Relaxed structures from a DFT study of F on O's site in amorphous Ga-Zn oxide (Ga:Zn = 5:1)

They can include metastable forms and reference structures, such as a clean host or a free molecule. Learned potentials proposed many of the starting structures, and made any amorphous part.

A periodic cell (FGa60O101Zn12, charge +1), relaxed in r2SCAN:
174
Lattice="12.78 0 0 0 12.78 0 0 0 12.78" pbc="T T T"
O 12.085 0.09 0.079
Zn 9.473 3.867 0.148
O 12.139 5.373 0.231
Ga 1.012 6.149 0.322
Ga 9.979 8.694 0.291
O 1.81 4.49 0.546
O 6.817 5.214 0.457
Ga 7.191 9.237 0.634
O 10.768 10.393 0.638
O 4.973 2.211 0.708
O 8.266 2.391 0.784
O 10.989 2.697 0.912
Ga 0.076 3.456 0.939
O 8.39 7.825 0.863
O 0.683 9.515 0.94
O 2.261 12.606 0.937
Zn 4.873 4.296 1.304
Ga 8.088 12.358 1.33
Ga 0.565 0.174 1.508
Zn 4.046 0.552 1.489
O 9.612 5.284 1.492
Ga 8.022 6.146 1.458
Ga 6.604 2.217 1.557
Ga 4.578 7.525 1.569
O 11.029 8.205 1.817
O 7.827 10.595 1.792
O 1.303 6.776 2.032
O 6.122 8.391 2.075
O 9.544 0.242 2.223
O 6.749 0.509 2.213
O 0.78 1.957 2.209
Ga 9.706 2.119 2.239
O 3.362 8.828 2.189
O 4.346 5.901 2.274
Zn 10.918 6.378 2.3
Ga 1.527 8.609 2.27
Ga 11.749 9.954 2.255
O 12.641 4.38 2.677
O 12.4 11.868 2.667
O 6.043 3.485 2.755
O 4.543 11.969 2.911
O 3.841 1.8 3.231
Ga 1.408 5.356 3.223
O 7.357 6.189 3.189
O 8.752 3.299 3.401
Ga 8.577 10.388 3.448
O 0.328 9.212 3.51
O 10.374 10.601 3.517
Ga 2.095 2.019 3.606
Ga 10.855 12.482 3.568
O 11.009 1.683 3.662
O 2.767 4.284 3.84
Ga 6.758 7.896 3.807
Ga 12.27 2.967 3.895
Ga 7.157 4.485 3.876
Ga 5.992 12.738 3.859
Ga 3.898 9.062 3.977
O 8.438 8.696 4.138
Zn 4.215 5.753 4.245
O 10.781 6.632 4.293
Ga 3.344 12.056 4.293
Ga 4.912 2.758 4.411
O 7.48 11.614 4.386
O 1.827 0.307 4.456
O 3.232 7.444 4.572
O 5.585 9.344 4.565
O 2.754 10.334 4.641
O 6.418 1.618 4.754
O 0.997 2.745 4.925
O 5.522 4.459 4.982
O 0.881 5.669 4.989
Ga 9.478 3.552 5.059
Ga 9.863 7.985 5.106
Ga 1.025 9.836 5.08
O 11.252 3.935 5.224
Ga 11.89 5.655 5.358
O 8.166 4.771 5.505
O 6.253 7.184 5.502
O 10.406 12.393 5.463
O 4.665 12.594 5.475
Ga 2.101 4.167 5.722
O 0.23 11.246 5.862
O 3.708 2.621 5.994
Ga 0.91 0.152 6.112
O 11.081 8.962 6.116
O 9.089 2.157 6.167
O 1.124 8.349 6.211
Ga 7.345 11.426 6.167
Ga 7.297 1.641 6.41
O 3.31 5.479 6.418
Ga 2.671 7.226 6.39
Ga 5.613 8.781 6.421
Zn 11.158 10.88 6.423
Ga 7.405 6.123 6.474
Ga 10.462 1.005 6.627
O 8.873 7.334 6.59
F 8.711 10.172 6.617
Ga 3.99 0.948 6.803
O 12.34 1.327 6.811
Zn 4.935 4.328 6.977
O 6.021 10.533 7.01
O 11.82 6.282 7.096
Ga 12.36 8.058 7.144
O 3.939 8.435 7.101
O 7.353 0.032 7.279
O 2.322 0.151 7.287
O 6.226 2.703 7.372
O 1.323 4.052 7.432
Ga 8.478 8.64 7.812
Ga 0.039 2.762 7.931
O 6.265 5.651 7.851
O 6.707 8.317 8.035
O 11.738 11.377 8.31
O 4.58 0.26 8.443
O 9.945 0.922 8.389
O 11.211 3.608 8.422
Ga 5.734 11.566 8.543
Ga 11.157 5.432 8.594
O 2.018 7.459 8.616
O 1.839 10.331 8.627
Ga 3.224 9.002 8.739
Ga 2.572 3.708 8.892
O 4.398 3.736 8.876
O 12.163 8.585 8.867
Ga 2.88 11.981 8.903
Ga 5.859 7.02 9.029
O 1.366 2.301 9.129
O 9.62 6.394 9.076
Ga 6.199 3.007 9.164
O 9.232 9.433 9.218
Ga 0.116 10.261 9.187
Zn 9.65 2.644 9.314
O 4.242 10.614 9.267
O 7.995 3.749 9.355
Ga 11.021 12.656 9.4
Zn 10.533 8.158 9.848
Ga 1.26 6.517 9.949
O 4.494 7.968 9.859
O 12.242 5.925 10.026
O 6.96 11.38 9.987
Ga 8.399 5.374 10.075
O 12.187 0.896 10.335
O 2.143 4.924 10.268
O 6.805 6.307 10.496
Ga 8.624 10.635 10.528
O 2.065 12.556 10.46
O 6.338 1.961 10.647
Ga 1.259 1.444 10.764
O 10.176 11.679 10.759
O 12.752 10.298 11.068
O 9.784 2.072 11.191
O 2.893 2.32 11.302
O 9.644 4.999 11.386
Ga 4.49 8.926 11.464
Zn 7.974 1.581 11.615
Zn 4.683 1.695 11.595
Ga 11.166 5.989 11.609
O 1.293 7.335 11.7
O 10.826 7.783 11.681
O 2.879 9.78 11.695
Ga 6.149 11.683 11.677
Ga 2.777 4.05 11.806
Ga 11.416 1.646 11.967
Ga 5.733 5.903 11.966
Ga 1.16 9.208 12.012
O 8.531 9.636 12.023
O 0.265 2.572 12.058
O 4.468 4.618 12.13
Ga 11.487 11.324 12.068
Zn 2.849 11.761 12.063
O 4.647 12.55 12.119
O 5.83 9.927 12.273
O 7.675 12.524 12.341
O 4.763 7.416 12.52

A periodic cell (FGa60O101Zn12, charge +1), relaxed in HSE06:
174
Lattice="12.78 0 0 0 12.78 0 0 0 12.78" pbc="T T T"
O 12.075 0.084 0.076
Zn 9.479 3.888 0.178
O 12.138 5.358 0.211
Ga 0.999 6.142 0.326
Ga 9.977 8.7 0.285
O 1.801 4.489 0.527
O 6.811 5.233 0.456
Ga 7.192 9.25 0.642
O 10.784 10.387 0.62
O 4.985 2.209 0.713
O 8.264 2.399 0.783
O 10.984 2.7 0.906
Ga 0.076 3.452 0.928
O 8.385 7.84 0.866
O 0.688 9.504 0.937
O 2.257 12.607 0.933
Zn 4.883 4.3 1.301
Ga 8.089 12.362 1.333
Ga 0.56 0.172 1.494
Zn 4.032 0.571 1.495
O 9.595 5.313 1.506
Ga 8.004 6.166 1.459
Ga 6.61 2.217 1.566
Ga 4.587 7.53 1.566
O 11.024 8.223 1.812
O 7.829 10.603 1.799
O 1.297 6.769 2.032
O 6.122 8.4 2.085
O 9.543 0.248 2.219
O 6.761 0.514 2.221
O 0.78 1.942 2.206
Ga 9.707 2.119 2.234
O 3.357 8.811 2.196
Ga 11.749 9.964 2.247
O 4.354 5.909 2.264
Zn 10.869 6.418 2.333
Ga 1.523 8.6 2.264
O 12.652 4.364 2.662
O 12.397 11.87 2.656
O 6.047 3.486 2.755
O 4.54 11.995 2.917
O 3.824 1.825 3.234
Ga 1.393 5.35 3.221
O 7.343 6.197 3.189
O 8.748 3.299 3.393
O 0.337 9.221 3.503
Ga 8.577 10.393 3.451
O 10.368 10.614 3.5
O 11.012 1.687 3.646
Ga 2.079 1.992 3.611
Ga 10.857 12.488 3.556
Ga 6.76 7.905 3.814
Ga 12.267 2.97 3.884
O 2.763 4.315 3.855
Ga 7.147 4.492 3.873
Ga 5.996 12.741 3.857
Ga 3.897 9.056 3.975
O 8.44 8.704 4.146
Zn 4.207 5.746 4.227
O 10.767 6.644 4.316
Ga 3.35 12.048 4.302
Ga 4.903 2.753 4.424
O 7.469 11.605 4.39
O 1.836 0.299 4.478
O 3.244 7.444 4.58
O 5.575 9.338 4.574
O 2.756 10.329 4.631
O 6.407 1.614 4.756
O 0.996 2.758 4.906
Ga 9.467 3.554 5.046
O 5.515 4.456 4.977
O 0.858 5.665 4.98
Ga 9.851 7.993 5.13
Ga 1.033 9.825 5.077
O 11.238 3.943 5.198
Ga 11.876 5.654 5.362
O 8.163 4.779 5.493
O 6.266 7.198 5.508
O 10.438 12.4 5.453
O 4.668 12.583 5.478
Ga 2.086 4.186 5.713
O 0.252 11.23 5.873
O 3.723 2.602 6.002
Ga 0.916 0.136 6.128
O 9.097 2.156 6.149
O 11.083 8.964 6.116
O 1.125 8.338 6.21
Ga 7.326 11.432 6.169
Ga 7.303 1.645 6.403
O 3.291 5.482 6.434
Ga 2.679 7.23 6.384
Ga 5.603 8.779 6.426
Zn 11.175 10.885 6.424
Ga 7.402 6.123 6.474
Ga 10.471 1.01 6.613
O 8.863 7.342 6.61
F 8.696 10.177 6.627
Ga 3.992 0.93 6.804
O 12.353 1.326 6.803
Zn 4.931 4.322 6.976
O 6.024 10.527 7.024
O 11.816 6.283 7.095
Ga 12.358 8.056 7.14
O 3.932 8.438 7.108
O 7.375 0.041 7.26
O 2.326 0.146 7.299
O 6.251 2.712 7.372
O 1.33 4.029 7.423
O 6.261 5.658 7.845
Ga 8.452 8.655 7.814
Ga 0.047 2.754 7.929
O 6.692 8.315 8.038
O 11.745 11.378 8.314
O 4.583 0.231 8.435
O 9.969 0.927 8.373
O 11.229 3.609 8.42
Ga 11.171 5.427 8.596
O 2.012 7.473 8.644
O 1.84 10.331 8.638
Ga 5.721 11.535 8.564
Ga 3.217 8.995 8.748
Ga 2.575 3.705 8.886
O 4.398 3.719 8.868
O 12.152 8.594 8.853
Ga 2.879 11.974 8.909
Ga 5.862 7.015 9.033
O 1.362 2.31 9.136
O 9.634 6.371 9.086
Ga 6.209 3.007 9.159
O 9.211 9.414 9.229
Ga 0.117 10.257 9.187
Zn 9.661 2.644 9.309
O 4.233 10.599 9.282
O 8.003 3.748 9.353
Ga 11.024 12.658 9.396
Zn 10.53 8.143 9.838
O 4.501 7.965 9.864
O 12.248 5.93 10.027
Ga 1.266 6.515 9.964
O 6.959 11.372 9.994
Ga 8.406 5.364 10.081
O 12.197 0.876 10.339
O 2.152 4.924 10.258
O 6.804 6.289 10.49
Ga 8.626 10.629 10.529
O 2.079 12.563 10.462
O 6.342 1.976 10.646
O 10.181 11.667 10.744
Ga 1.266 1.445 10.762
O 12.761 10.292 11.066
O 9.793 2.044 11.174
O 2.897 2.327 11.298
O 9.643 4.992 11.395
Ga 4.495 8.927 11.463
Zn 7.979 1.585 11.619
Zn 4.69 1.697 11.598
Ga 11.162 5.986 11.603
O 1.288 7.331 11.712
O 10.803 7.772 11.678
O 2.884 9.772 11.706
Ga 6.158 11.682 11.685
Ga 2.78 4.053 11.799
Ga 11.418 1.638 11.96
Ga 5.73 5.907 11.962
Ga 1.165 9.203 12.013
O 8.53 9.649 12.032
O 0.266 2.55 12.063
O 4.463 4.631 12.131
Ga 11.492 11.323 12.053
Zn 2.863 11.761 12.064
O 4.657 12.549 12.108
O 5.835 9.927 12.273
O 7.673 12.527 12.349
O 4.779 7.425 12.521

A periodic cell (FGa60O101Zn12, charge -1), relaxed in r2SCAN:
174
Lattice="12.78 0 0 0 12.78 0 0 0 12.78" pbc="T T T"
Zn 9.495 3.897 0.098
Ga 9.925 8.761 0.247
O 11.994 5.688 0.361
Ga 0.958 6.171 0.365
O 1.718 4.501 0.513
O 6.757 5.215 0.482
Ga 7.188 9.241 0.648
O 10.754 10.443 0.63
O 8.356 7.78 0.738
O 5.015 2.134 0.77
O 8.228 2.436 0.818
O 11.012 2.742 0.84
O 0.646 9.429 0.93
O 2.338 12.463 0.919
Ga 0.156 3.301 1.016
Ga 0.633 0.087 1.339
Zn 4.934 4.274 1.32
Ga 8.092 12.335 1.359
Zn 4.067 0.497 1.534
Ga 7.991 6.138 1.464
O 9.544 5.221 1.554
Ga 4.588 7.489 1.564
Ga 6.611 2.143 1.678
O 10.899 8.274 1.839
O 7.878 10.57 1.844
O 6.14 8.35 2.05
O 9.591 0.297 2.119
O 0.859 1.821 2.087
O 1.311 6.748 2.086
Ga 9.663 2.214 2.17
Zn 10.927 6.38 2.167
O 3.36 8.769 2.208
Ga 11.756 9.949 2.211
O 4.358 5.877 2.293
Ga 1.526 8.584 2.275
O 6.802 0.45 2.354
O 12.424 11.814 2.485
O 12.705 4.3 2.669
O 6.003 3.445 2.817
O 4.545 11.931 2.966
O 7.335 6.158 3.205
O 3.74 1.765 3.264
Ga 1.42 5.329 3.277
O 11.028 1.83 3.428
Ga 11.001 12.651 3.357
O 8.674 3.265 3.454
O 0.318 9.203 3.5
Ga 8.559 10.431 3.548
Ga 1.978 1.812 3.622
O 10.375 10.757 3.641
Ga 6.748 7.872 3.819
O 2.795 4.316 3.924
Ga 7.133 4.464 3.938
Ga 12.208 3.051 4.001
Ga 3.88 8.939 4.01
Ga 5.98 12.629 4.016
O 8.452 8.665 4.056
O 10.769 6.545 4.217
Zn 4.226 5.728 4.273
Ga 3.27 11.975 4.3
Ga 4.835 2.707 4.447
O 1.684 0.138 4.451
O 5.568 9.276 4.525
O 3.182 7.356 4.64
O 2.753 10.231 4.632
O 7.491 11.571 4.578
O 6.325 1.556 4.829
O 0.965 2.676 4.901
O 5.49 4.404 5.027
O 0.801 5.539 5.016
Ga 9.379 3.425 5.137
Ga 9.792 7.844 5.053
Ga 1.074 9.671 5.114
O 11.435 12.768 5.188
O 11.149 3.898 5.309
Ga 11.819 5.626 5.391
O 6.236 7.141 5.505
O 4.511 12.599 5.487
O 8.156 4.746 5.575
Zn 11.125 10.815 5.659
Ga 2.102 4.081 5.759
O 9.05 1.866 6.038
O 3.619 2.61 6.034
O 11.007 8.91 5.96
O 0.27 10.939 6.062
Ga 0.614 12.777 6.108
O 1.063 8.173 6.203
Ga 5.581 8.791 6.433
Ga 7.592 11.104 6.415
Ga 7.23 1.463 6.473
Ga 7.441 6.177 6.537
Ga 2.64 7.141 6.516
Ga 10.491 0.816 6.645
O 3.277 5.404 6.555
O 8.863 7.388 6.606
F 9.603 11.823 6.571
Ga 3.757 0.898 6.79
O 5.811 10.572 6.912
O 12.319 1.327 7.028
Zn 5.008 4.332 7.005
O 11.752 6.295 7.103
Ga 12.241 8.099 7.093
O 3.896 8.415 7.096
O 2.137 0.057 7.248
O 6.34 2.719 7.398
O 7.14 12.655 7.366
O 1.268 4.019 7.459
Ga 8.364 9.068 7.475
O 6.304 5.651 7.897
O 6.695 8.321 7.972
Ga 0.046 2.701 8.114
O 4.422 0.305 8.429
O 9.889 0.965 8.418
O 11.884 11.539 8.353
Ga 5.69 11.663 8.428
O 11.238 3.625 8.541
Ga 11.188 5.436 8.634
O 2.057 7.429 8.638
Ga 3.262 9.025 8.749
O 1.835 10.267 8.683
Ga 2.615 3.776 8.825
O 12.079 8.617 8.811
O 4.442 3.75 8.894
Ga 2.798 11.963 8.878
Ga 5.918 7.073 9.031
O 9.638 6.356 9.079
O 9.097 9.441 9.14
Ga 0.079 10.276 9.147
O 1.515 2.314 9.176
Ga 6.223 3.01 9.182
Zn 9.644 2.66 9.327
O 4.23 10.66 9.272
O 7.996 3.764 9.434
Ga 11.041 12.724 9.386
Zn 10.379 8.175 9.706
O 4.521 7.988 9.865
Ga 1.287 6.512 9.975
O 6.928 11.401 9.963
Ga 8.4 5.407 10.09
O 12.267 5.951 10.075
O 12.157 1.127 10.23
O 2.175 4.915 10.268
Ga 8.605 10.647 10.449
O 6.801 6.329 10.526
O 1.995 12.534 10.461
O 6.329 1.962 10.666
O 10.162 11.72 10.732
Ga 1.286 1.452 10.785
O 12.743 10.272 11.059
O 9.743 2.157 11.241
O 9.63 5.127 11.437
O 2.888 2.26 11.477
Ga 4.495 8.919 11.474
Zn 4.703 1.685 11.644
Ga 11.141 6.15 11.605
O 10.767 7.934 11.582
Ga 6.161 11.67 11.642
Zn 7.951 1.596 11.657
O 1.322 7.323 11.721
O 2.878 9.754 11.711
Ga 2.747 4.025 11.817
Ga 11.418 1.716 11.918
Ga 5.698 5.882 11.955
Ga 1.151 9.197 11.99
O 8.503 9.742 12.031
Ga 11.465 11.309 12.01
Zn 2.898 11.733 11.986
O 0.291 2.6 12.058
O 4.663 12.531 12.101
O 4.443 4.583 12.162
O 5.818 9.924 12.298
O 7.625 12.561 12.393
O 4.722 7.389 12.512
O 12.152 0.097 12.701

A periodic cell (FGa60O101Zn12, charge -1), relaxed in HSE06:
174
Lattice="12.78 0 0 0 12.78 0 0 0 12.78" pbc="T T T"
Zn 9.51 3.91 0.119
Ga 9.918 8.769 0.244
O 11.974 5.723 0.363
Ga 0.94 6.167 0.369
O 1.69 4.496 0.491
O 6.749 5.232 0.481
O 10.77 10.434 0.615
O 8.346 7.793 0.738
Ga 7.185 9.254 0.656
O 5.023 2.134 0.776
O 8.231 2.438 0.825
O 11.013 2.739 0.84
O 0.651 9.413 0.93
O 2.334 12.466 0.913
Ga 0.165 3.271 1.021
Ga 0.63 0.078 1.336
Zn 4.944 4.283 1.325
Ga 8.09 12.34 1.366
Zn 4.057 0.507 1.54
Ga 7.976 6.154 1.463
O 9.527 5.242 1.558
Ga 4.595 7.494 1.564
Ga 6.615 2.143 1.683
O 10.884 8.291 1.84
O 7.881 10.578 1.849
O 9.586 0.296 2.129
O 0.865 1.803 2.092
O 1.313 6.736 2.086
O 6.138 8.36 2.058
Ga 9.665 2.207 2.172
Zn 10.906 6.401 2.171
O 3.356 8.756 2.213
Ga 11.759 9.949 2.202
O 4.367 5.887 2.293
Ga 1.526 8.57 2.274
O 6.805 0.454 2.36
O 12.42 11.809 2.482
O 12.711 4.28 2.66
O 6.011 3.444 2.818
O 4.54 11.948 2.974
O 7.324 6.164 3.203
O 3.733 1.78 3.27
Ga 1.402 5.32 3.277
O 11.036 1.825 3.419
Ga 11.001 12.647 3.358
O 8.676 3.262 3.453
O 0.325 9.202 3.494
Ga 1.975 1.806 3.63
Ga 8.559 10.432 3.551
O 10.37 10.761 3.64
Ga 6.749 7.879 3.823
O 2.784 4.328 3.924
Ga 7.129 4.47 3.934
Ga 12.203 3.05 4
Ga 3.878 8.943 4.008
Ga 5.979 12.63 4.016
O 8.45 8.67 4.065
O 10.76 6.551 4.227
Zn 4.215 5.724 4.268
Ga 3.271 11.974 4.308
O 1.692 0.141 4.467
Ga 4.836 2.701 4.456
O 5.56 9.268 4.531
O 3.189 7.365 4.643
O 2.748 10.232 4.621
O 7.48 11.562 4.576
O 6.32 1.548 4.835
O 0.965 2.687 4.89
O 5.486 4.399 5.02
O 0.781 5.531 5.008
Ga 9.368 3.425 5.135
Ga 9.786 7.848 5.063
Ga 1.074 9.667 5.108
O 11.427 12.77 5.185
O 11.136 3.902 5.293
Ga 11.805 5.625 5.391
O 6.242 7.148 5.504
O 4.51 12.597 5.488
O 8.149 4.749 5.565
Zn 11.121 10.813 5.655
Ga 2.104 4.087 5.752
O 9.049 1.871 6.043
O 3.621 2.6 6.031
O 11.014 8.903 5.954
O 0.267 10.939 6.044
Ga 0.618 12.769 6.118
O 1.067 8.175 6.205
Ga 5.579 8.79 6.434
Ga 7.583 11.105 6.412
Ga 7.23 1.461 6.475
O 3.269 5.413 6.544
Ga 7.437 6.179 6.532
Ga 2.649 7.15 6.506
Ga 10.492 0.815 6.638
O 8.858 7.387 6.61
F 9.604 11.822 6.57
Ga 3.755 0.891 6.788
O 5.814 10.566 6.921
O 12.325 1.328 7.014
Zn 5.005 4.335 7.002
O 11.751 6.293 7.101
Ga 12.243 8.095 7.087
O 3.898 8.413 7.102
O 2.139 0.054 7.253
O 6.348 2.715 7.401
O 7.138 12.652 7.36
O 1.288 4.003 7.451
Ga 8.354 9.064 7.479
O 6.301 5.657 7.89
O 6.69 8.312 7.967
Ga 0.053 2.703 8.093
O 4.422 0.292 8.419
O 9.912 0.969 8.411
O 11.906 11.542 8.359
Ga 5.689 11.657 8.431
O 11.258 3.631 8.54
Ga 11.201 5.439 8.639
O 2.059 7.441 8.659
O 1.841 10.269 8.689
Ga 2.615 3.766 8.832
O 12.072 8.628 8.795
Ga 3.265 9.024 8.752
O 4.439 3.742 8.884
Ga 2.803 11.96 8.878
Ga 5.922 7.071 9.032
O 9.65 6.343 9.088
O 9.077 9.428 9.147
Ga 0.087 10.272 9.147
O 1.496 2.324 9.181
Ga 6.231 3.016 9.178
Zn 9.664 2.66 9.331
O 4.23 10.656 9.269
O 8.006 3.764 9.424
Ga 11.049 12.72 9.382
Zn 10.38 8.175 9.695
O 4.534 7.992 9.868
Ga 1.295 6.515 9.986
O 6.93 11.404 9.968
Ga 8.407 5.399 10.092
O 12.271 5.963 10.079
O 12.161 1.101 10.249
O 2.179 4.916 10.262
Ga 8.604 10.641 10.449
O 6.797 6.307 10.518
O 2.012 12.542 10.459
O 6.333 1.988 10.67
O 10.17 11.701 10.716
Ga 1.288 1.449 10.781
O 12.755 10.262 11.058
O 9.752 2.139 11.237
O 9.634 5.118 11.436
O 2.894 2.276 11.453
Ga 4.501 8.922 11.474
Zn 4.707 1.687 11.649
Ga 11.132 6.16 11.6
O 10.737 7.934 11.576
Ga 6.169 11.671 11.647
Zn 7.955 1.6 11.662
O 1.321 7.318 11.731
O 2.884 9.749 11.717
Ga 2.744 4.031 11.813
Ga 11.42 1.7 11.923
Ga 5.693 5.888 11.953
Ga 1.159 9.192 11.994
O 8.499 9.759 12.04
Ga 11.471 11.302 11.997
Zn 2.91 11.734 11.985
O 0.297 2.563 12.074
O 4.673 12.533 12.091
O 4.428 4.606 12.174
O 5.822 9.928 12.296
O 7.622 12.567 12.404
O 4.737 7.4 12.516
O 12.14 0.083 12.711
